Relaxed surfaces of Pt3In2 (R-3m)

Miller indices refer to the conventional cell with roughly a = 5.6 Å, c = 20.6 Å. A slab's termination, or an adsorbate's site, needn't be the most stable one. Unless it was free, the lattice is the bulk crystal's, which may come from another functional.

A (0001) slab (8 In and 12 Pt atoms), relaxed in RPBE:
20
Lattice="5.7007 0 0 -2.8504 4.937 0 0 0 26.2151" pbc="T T F"
In 0 0 7.092
Pt 2.85 0 7.385
Pt -1.425 2.468 7.385
Pt 1.425 2.468 7.385
In 2.85 1.646 9.574
In 0 3.291 9.591
Pt 2.85 0.015 11.815
Pt 1.438 2.461 11.815
Pt 4.263 2.461 11.815
In 0 0 11.967
In 0 3.291 14.248
Pt 1.438 0.83 14.4
Pt 4.263 0.83 14.4
Pt 2.85 3.277 14.4
In 0 0 16.624
In 2.85 1.646 16.641
Pt 1.425 0.823 18.83
Pt 4.275 0.823 18.83
Pt 2.85 3.291 18.83
In 0 3.291 19.123

A (0001) slab with CO2H added as an adsorbate (1 C, 1 H, 8 In, 2 O and 12 Pt atoms), relaxed in RPBE with the first 14 atoms held:
24
Lattice="5.7007 0 0 -2.8504 4.937 0 0 0 26.2151" pbc="T T F"
In 0 0 5.842
Pt 2.85 0 6.135
Pt -1.425 2.468 6.135
Pt 1.425 2.468 6.135
In 2.85 1.646 8.324
In 0 3.291 8.341
Pt 2.85 0.015 10.565
Pt 1.438 2.461 10.565
Pt 4.263 2.461 10.565
In 0 0 10.717
In 0 3.291 12.998
Pt 1.438 0.83 13.15
Pt 4.263 0.83 13.15
Pt 2.85 3.277 13.15
In 5.648 0.028 15.389
In 2.868 1.633 15.404
Pt 1.372 0.849 17.568
Pt 2.824 3.299 17.57
Pt 4.233 0.829 17.808
In -0.049 3.286 17.964
C 3.888 0.454 19.773
O 0.504 4.344 20.19
O 4.295 1.393 20.669
H 4.081 1.032 21.558

A (0001) slab with CO2H added as an adsorbate (1 C, 1 H, 8 In, 2 O and 12 Pt atoms), relaxed in RPBE with the first 14 atoms held:
24
Lattice="5.7007 0 0 -2.8504 4.937 0 0 0 26.2151" pbc="T T F"
In 0 0 5.842
Pt 2.85 0 6.135
Pt -1.425 2.468 6.135
Pt 1.425 2.468 6.135
In 2.85 1.646 8.324
In 0 3.291 8.341
Pt 2.85 0.015 10.565
Pt 1.438 2.461 10.565
Pt 4.263 2.461 10.565
In 0 0 10.717
In 0 3.291 12.998
Pt 1.438 0.83 13.15
Pt 4.263 0.83 13.15
Pt 2.85 3.277 13.15
In 5.654 0.024 15.385
In 2.899 1.618 15.403
Pt 1.415 0.839 17.549
Pt 2.879 3.291 17.549
Pt 4.27 0.793 17.641
In 0.004 3.287 18.065
O 4.203 0.75 19.971
O 0.238 3.698 20.262
C 0.832 4.758 20.651
H 0.901 4.881 21.753

A (0001) slab with CO2H added as an adsorbate (1 C, 1 H, 8 In, 2 O and 12 Pt atoms), relaxed in RPBE with the first 14 atoms held:
24
Lattice="5.7007 0 0 -2.8504 4.937 0 0 0 26.2151" pbc="T T F"
In 0 0 5.842
Pt 2.85 0 6.135
Pt -1.425 2.468 6.135
Pt 1.425 2.468 6.135
In 2.85 1.646 8.324
In 0 3.291 8.341
Pt 2.85 0.015 10.565
Pt 1.438 2.461 10.565
Pt 4.263 2.461 10.565
In 0 0 10.717
In 0 3.291 12.998
Pt 1.438 0.83 13.15
Pt 4.263 0.83 13.15
Pt 2.85 3.277 13.15
In 2.866 1.655 15.403
In 2.838 4.93 15.369
Pt 1.41 0.814 17.551
Pt 4.258 0.791 17.571
Pt 2.814 3.292 17.571
In -0.055 3.259 18.16
O 2.007 4.45 20.223
O 0.03 3.309 20.346
C 1.066 3.907 20.837
H 1.084 3.917 21.95
